Relaxed surfaces of CdIn2PbAs4 (I-42m)

Miller indices refer to the conventional cell with roughly a = 6.2 Å, c = 12.2 Å. A slab's termination, or an adsorbate's site, needn't be the most stable one. Unless it was free, the lattice is the bulk crystal's, which may come from another functional.

A (110) slab (12 As, 3 Cd, 6 In and 3 Pb atoms), relaxed in r2SCAN+rVV10 with the first 8 atoms held:
24
Lattice="7.5072 0 0 -2.4944 7.0807 0 0 0 25.3063" pbc="T T F"
Pb 0 0 11.548
As 2.55 0.903 11.548
Cd 2.506 3.54 11.548
As 5.008 4.375 11.548
In 3.754 0 13.717
In -1.247 3.54 13.717
As 1.234 4.442 13.675
As 6.234 0.901 13.759
As 2.683 0.753 6.985
As 5.194 4.301 6.985
Pb 2.837 3.307 7.67
Cd -2.123 6.818 7.696
In 3.72 0.041 9.318
As 6.222 0.91 9.348
In 6.21 3.558 9.318
As 1.188 4.474 9.424
As 2.419 0.813 15.858
Pb 2.528 3.525 15.901
As 5.05 4.529 15.858
Cd 7.348 0.112 16.079
In -0.964 3.243 17.571
In 1.634 6.912 17.571
As 1.364 4.349 18.221
As 6.349 0.82 18.45

A (110) slab (12 As, 3 Cd, 6 In and 3 Pb atoms), relaxed in r2SCAN+rVV10:
24
Lattice="7.5072 0 0 -2.4944 7.0807 0 0 0 27.4333" pbc="T T F"
As 6.348 3.152 7.635
In 5.149 1.077 8.675
Pb 1.756 3.402 8.911
As 2.591 0.731 9.289
As 4.827 4.015 9.289
Cd -2.107 6.516 9.559
As 6.108 0.515 11.243
As 1.082 4.091 11.5
In 1.047 6.727 11.546
In 6.113 3.226 11.571
As 2.461 0.609 13.717
Cd 2.274 3.236 13.717
As 4.793 4.002 13.717
Pb 4.865 6.782 13.717
In 6.113 3.226 15.863
As 1.082 4.091 15.933
In 1.047 6.727 15.887
As 6.108 0.515 16.191
Cd -2.107 6.516 17.874
As 2.591 0.731 18.145
As 4.827 4.015 18.145
Pb 1.756 3.402 18.522
In 5.149 1.077 18.758
As 6.348 3.152 19.798

A (103) slab (32 As, 8 Cd, 16 In and 8 Pb atoms), relaxed in r2SCAN+rVV10:
64
Lattice="6.1345 0 0 0 22.1102 0 0 0 28.02" pbc="T T F"
As 1.616 5.576 7.359
Pb 0.791 2.994 7.734
As 1.826 9.826 8.176
As 3.663 15.666 8.168
As 4.558 20.385 8.231
In 0.449 7.606 8.516
In 3.163 18.206 8.818
Cd 3.336 0.408 9.14
As 4.506 2.852 9.073
Cd 0.602 11.862 9.24
As 1.812 14.374 9.355
In 3.115 5.095 9.481
In 5.805 15.899 9.896
As 4.615 7.193 10.161
As 1.143 18.073 10.433
Pb 3.175 9.483 10.502
Pb 5.911 20.366 10.591
As 1.396 0.429 10.926
As 4.715 11.711 11.01
In 5.991 2.579 11.28
As 1.483 4.686 11.576
In 2.985 13.706 11.63
Cd 0.096 6.838 12.24
As 4.527 15.73 12.182
Cd 2.872 17.786 12.445
As 1.584 8.985 12.694
As 4.363 19.952 12.795
In 2.849 22.091 13.118
In 6.108 11.03 13.174
As 4.514 2.049 13.39
Pb 3.046 4.286 13.738
As 1.542 13.082 13.731
As 4.61 6.45 14.289
Pb 6.113 15.246 14.282
As 1.446 17.484 14.63
In 3.041 8.503 14.846
In 5.916 19.552 14.902
As 1.296 21.691 15.225
As 4.651 10.548 15.326
Cd 5.939 1.747 15.575
As 1.46 3.803 15.838
Cd 3.163 12.694 15.78
In 6.052 5.827 16.39
As 4.55 14.847 16.444
In 2.924 16.953 16.74
As 1.648 7.822 17.01
As 4.464 19.104 17.094
Pb 2.844 21.277 17.429
Pb 0.108 10.05 17.518
As 4.211 1.46 17.587
As 1.548 12.34 17.859
In 2.738 3.633 18.124
In 0.047 14.437 18.539
As 4.88 5.159 18.665
Cd 3.669 7.671 18.78
As 1.438 16.68 18.947
Cd 0.269 19.124 18.88
In 0.095 1.327 19.202
In 3.517 11.927 19.504
As 4.893 9.707 19.844
As 1.49 21.258 19.789
As 0.595 3.867 19.852
Pb 3.859 16.538 20.286
As 4.683 13.957 20.661

A (001) slab (24 As, 6 Cd, 12 In and 6 Pb atoms), relaxed in r2SCAN+rVV10 with the first 28 atoms held:
48
Lattice="6.1345 0 0 0 12.2691 0 0 0 32.8016" pbc="T T F"
Cd 0 0 11.778
Pb 3.067 3.067 11.778
Cd 0 6.135 11.778
Pb 3.067 9.202 11.778
As 1.504 1.504 13.337
As 4.63 4.63 13.337
As 1.504 7.639 13.337
As 4.63 10.765 13.337
In 3.067 0 14.841
In 0 3.067 14.841
In 3.067 6.135 14.841
In 0 9.202 14.841
As 4.571 1.563 16.345
As 1.563 4.571 16.345
As 4.571 7.698 16.345
As 1.563 10.706 16.345
Pb 0 0 17.905
Cd 3.067 3.067 17.905
Pb 0 6.135 17.905
Cd 3.067 9.202 17.905
As 1.563 1.563 19.464
As 4.571 4.571 19.464
As 1.563 7.698 19.464
As 4.571 10.706 19.464
In 3.067 0 20.968
In 0 3.067 20.968
In 3.067 6.135 20.968
In 0 9.202 20.968
As 5.245 5.248 7.109
As 0.889 7.02 7.108
In 3.068 12.267 8.192
In 3.067 6.134 8.459
In 5.768 3.604 9.075
In 0.366 8.664 9.076
As 4.582 1.508 10.122
As 1.552 10.761 10.122
As 1.67 4.71 10.243
As 4.464 7.558 10.243
As 1.625 4.59 22.43
As 4.543 1.506 22.458
As 4.57 7.679 22.562
As 1.537 10.737 22.58
Cd 0.431 0.532 23.8
Cd 5.82 5.69 23.776
Pb 3.828 9.982 23.874
Pb 3.102 3.085 24.203
As 0.886 2.254 25.731
As 5.312 3.96 25.708

A (102) slab (20 As, 5 Cd, 10 In and 5 Pb atoms), relaxed in r2SCAN+rVV10:
40
Lattice="6.1345 0 0 0 17.3407 0 0 0 23.1715" pbc="T T F"
As 4.758 8.719 6.948
As 4.598 12.957 6.933
As 4.699 4.251 6.978
As 4.672 17.319 7.112
Cd 3.483 6.522 7.579
In 3.386 10.758 7.723
In 3.364 2.171 7.79
Pb 3.331 15.096 7.794
Pb 6.023 4.377 9.326
As 1.47 6.568 9.292
In 5.942 8.644 9.291
Cd 5.909 12.96 9.288
As 1.345 10.824 9.363
In 6.027 17.307 9.423
As 1.406 2.121 9.482
As 1.344 15.104 9.576
In 2.954 6.531 11.466
Cd 3.01 2.16 11.586
As 4.486 4.359 11.589
As 4.547 8.642 11.579
Pb 2.914 10.83 11.586
As 4.547 13.018 11.592
As 4.486 17.301 11.582
In 2.954 15.129 11.705
As 1.344 6.556 13.595
As 1.406 2.199 13.689
In 6.027 4.354 13.748
As 1.345 10.836 13.809
Pb 6.023 17.284 13.846
Cd 5.909 8.701 13.884
In 5.942 13.016 13.88
As 1.47 15.092 13.879
In 3.364 2.149 15.381
Pb 3.331 6.564 15.377
In 3.386 10.902 15.448
Cd 3.483 15.139 15.592
As 4.672 4.341 16.059
As 4.699 0.069 16.193
As 4.598 8.704 16.239
As 4.758 12.942 16.224

A (114) slab (20 As, 5 Cd, 10 In and 5 Pb atoms), relaxed in r2SCAN+rVV10 with the first 16 atoms held:
40
Lattice="8.6755 0 0 4.3378 10.6211 0 0 0 25.6823" pbc="T T F"
As 8.676 4.432 10.917
As 4.338 4.364 10.965
Pb 4.338 7.069 10.964
Cd 8.676 7.069 10.964
As 6.549 7.969 12.238
As 10.803 7.969 12.238
In 6.507 10.608 12.215
In 10.844 10.608 12.215
As 4.338 0.889 13.419
As 8.676 0.821 13.467
Cd 4.338 3.526 13.466
Pb 8.676 3.526 13.466
As 2.211 4.426 14.74
As 6.465 4.426 14.74
In 6.507 7.065 14.717
In 10.844 7.065 14.717
As 3.094 4.234 7.144
As 5.582 4.234 7.144
In 6.4 6.613 7.803
In 10.951 6.613 7.803
Pb 4.338 0.074 7.898
As 8.676 7.813 8.364
As 4.338 8.149 8.419
Cd 8.676 0.113 9.11
As 2.358 0.87 9.718
As 6.318 0.87 9.718
In 2.228 3.523 9.651
In 6.447 3.523 9.651
As 8.676 8.116 15.831
As 4.338 8.055 15.88
Cd 8.676 0.171 16.048
Pb 4.338 0.286 16.074
In 1.939 3.344 17.228
In 6.737 3.344 17.228
As 2.131 0.749 17.529
As 6.544 0.749 17.529
As 4.338 4.575 17.606
Cd 8.676 6.332 17.606
Pb 4.338 7.11 18.445
As 8.676 4.177 18.848

A (211) slab (32 As, 8 Cd, 16 In and 8 Pb atoms), relaxed in r2SCAN+rVV10 with the first 22 atoms held:
64
Lattice="11.4727 0 0 0.0157 15.0145 0 0 0 25.1287" pbc="T T F"
As 4.923 6.281 10.846
As 4.931 13.788 10.846
In 5.736 1.253 11.226
In 5.744 8.76 11.226
As 0.865 0.004 11.579
As 0.872 7.511 11.579
Cd 1.64 2.505 11.895
Cd 1.648 10.012 11.895
As 8.164 1.276 12.262
As 8.172 8.784 12.262
In 9.017 3.756 12.564
In 9.024 11.263 12.564
As 4.081 2.458 12.892
As 4.089 9.966 12.892
Pb 4.92 5.008 13.234
Pb 4.928 12.515 13.234
As 0.003 3.779 13.523
As 0.011 11.287 13.523
In 0.824 6.259 13.903
In 0.832 13.766 13.903
As 7.425 5.01 14.257
As 7.433 12.517 14.257
In 8.02 10.123 7.249
Pb 3.171 10.103 7.379
As 1.5 7.761 7.54
As 1.531 0.237 7.664
As 10.71 0.983 7.986
As 10.689 8.528 8.019
Pb 3.157 2.219 8.505
As 5.815 2.095 8.665
As 5.705 9.623 8.713
In 10.819 3.375 9.116
In 10.942 10.914 9.168
Cd 6.33 4.453 9.6
As 1.963 11.302 9.556
Cd 6.35 11.974 9.627
As 1.747 4.089 9.703
In 2.497 6.693 9.751
In 2.419 13.835 9.869
As 8.919 4.882 10.115
As 8.989 12.41 10.116
Pb 9.877 0.011 10.495
Pb 9.891 7.483 10.501
Cd 7.95 7.643 14.661
Cd 8.353 15.001 14.697
As 3.313 14.002 14.822
As 3.31 6.485 14.885
In 4.281 1.461 15.398
As 10.593 7.687 15.362
In 4.321 9 15.382
Pb 0.046 2.018 15.858
Pb 0.118 10.23 16.036
As 10.586 14.218 15.959
In 7.726 3.186 16.169
In 7.879 10.876 16.242
Cd 2.947 4.496 16.397
As 6.592 0.954 16.495
Cd 3.045 12.13 16.477
As 6.603 8.679 16.675
In 10.317 5.654 16.811
As 2.511 2.217 17.239
As 2.539 9.794 17.238
As 10.013 12.116 17.255
As 9.806 3.44 17.777

A (312) slab (24 As, 6 Cd, 12 In and 6 Pb atoms), relaxed in r2SCAN+rVV10 with the first 16 atoms held:
48
Lattice="7.5072 0 0 -2.5184 16.6076 0 0 0 24.1736" pbc="T T F"
As -1.285 9.443 10.909
As 0.032 13.571 10.943
As 3.728 1.096 10.98
As 4.996 5.326 10.979
In 1.247 1.886 11.415
Cd 2.494 6.038 11.415
In 3.742 10.19 11.415
Pb 4.989 14.342 11.415
As -0.004 0.041 12.829
As 1.222 4.158 12.758
As 2.538 8.287 12.793
As 3.716 12.418 12.83
Cd 5.001 0.753 13.265
In 6.248 4.905 13.265
Pb -0.012 9.057 13.265
In 1.235 13.209 13.265
As 2.939 0.109 7.148
As 3.478 2.517 7.149
As -1.445 10.731 7.142
As 5.339 8.391 7.309
Pb 2.5 8.474 7.324
Cd -1.959 16.41 8.142
In 1.53 3.949 8.276
In 4.142 12.053 8.285
As 1.369 6.426 9.036
As 3.777 14.634 8.964
As -0.134 2.155 9.165
As 2.298 10.494 9.234
Cd -0.176 11.384 9.419
Pb 4.846 3.022 9.515
In 6.322 7.184 9.487
In 1.232 15.56 9.456
As 4.85 3.051 14.558
As 6.039 7.171 14.645
As -0.15 11.402 14.689
As 1.271 15.477 14.661
In -1.295 16.025 15.1
In 3.527 7.997 15.237
Pb 2.32 3.869 15.26
Cd 4.831 12.1 15.293
In 6.688 2.29 16.074
Cd 0.406 6.694 16.231
In 1.814 11.18 16.324
As 1.483 1.649 16.746
Pb 2.553 14.142 16.68
As 5.194 14.333 16.811
As 2.719 6.018 16.897
As 3.961 10.02 16.876

A (100) slab (16 As, 4 Cd, 8 In and 4 Pb atoms), relaxed in r2SCAN+rVV10:
32
Lattice="6.1345 0 0 0 12.2544 0 0 0 26.6299" pbc="T T F"
As 0.915 5.295 7.065
As 5.22 6.959 7.065
Pb 3.067 0 8.435
Cd 3.067 6.127 8.515
In 0.4 3.633 8.958
In 5.735 8.622 8.958
As 1.576 1.563 10.141
As 4.559 10.691 10.141
As 4.43 4.545 10.259
As 1.704 7.709 10.259
Cd 0 0 11.67
Pb 0 6.127 11.731
In 3.028 3.006 11.862
In 3.106 9.249 11.862
As 4.628 1.506 13.271
As 1.506 10.749 13.271
As 1.561 4.621 13.359
As 4.573 7.633 13.359
In 6.095 3.122 14.768
In 0.039 9.133 14.768
Pb 3.067 0 14.899
Cd 3.067 6.127 14.96
As 1.363 1.582 16.371
As 4.771 10.672 16.371
As 4.643 4.564 16.489
As 1.492 7.69 16.489
In 3.467 2.494 17.672
In 2.667 9.76 17.672
Cd 0 0 18.115
Pb 0 6.127 18.195
As 3.982 0.832 19.565
As 2.153 11.422 19.565

A (213) slab (20 As, 5 Cd, 10 In and 5 Pb atoms), relaxed in r2SCAN+rVV10 with the first 15 atoms held:
40
Lattice="7.5072 0 0 2.5064 13.4863 0 0 0 25.4742" pbc="T T F"
Cd 5.001 11.628 10.626
As 6.274 9.339 10.937
In 6.248 0.234 11.196
As 2.499 11.408 11.432
Pb 2.494 2.327 11.765
As 6.274 13.443 12.054
In 6.248 4.42 12.334
As 7.451 2.09 12.636
Cd 2.494 6.512 12.904
As 3.767 4.223 13.215
In 6.248 8.605 13.473
As 7.5 6.293 13.709
Pb 2.494 10.698 14.042
As 3.767 8.328 14.332
In 6.248 12.791 14.612
As 2.206 10.419 7.642
Pb 7.451 11.945 7.83
As 4.293 11.644 7.938
In 1.17 0.635 8.432
As 6.097 0.844 8.577
As 2.431 2.926 9.03
Cd 5.052 3.168 8.951
Pb 5.035 7.792 8.962
In 1.214 5.238 9.496
As 6.159 5.313 9.805
In 8.775 9.508 10.068
As 2.631 7.237 10.334
As 7.439 10.435 14.97
Cd 7.178 1.632 15.295
As 3.691 12.717 15.446
In 3.663 3.138 15.692
As 4.876 0.921 16.329
Pb 7.729 5.443 16.345
As 4.997 5.309 16.577
As 1.275 3.044 16.826
In 3.676 7.58 16.914
Cd 7.256 9.08 17.225
In 4.372 11.028 17.196
As 8.835 7.214 18.047
As 5.011 9.16 18.665
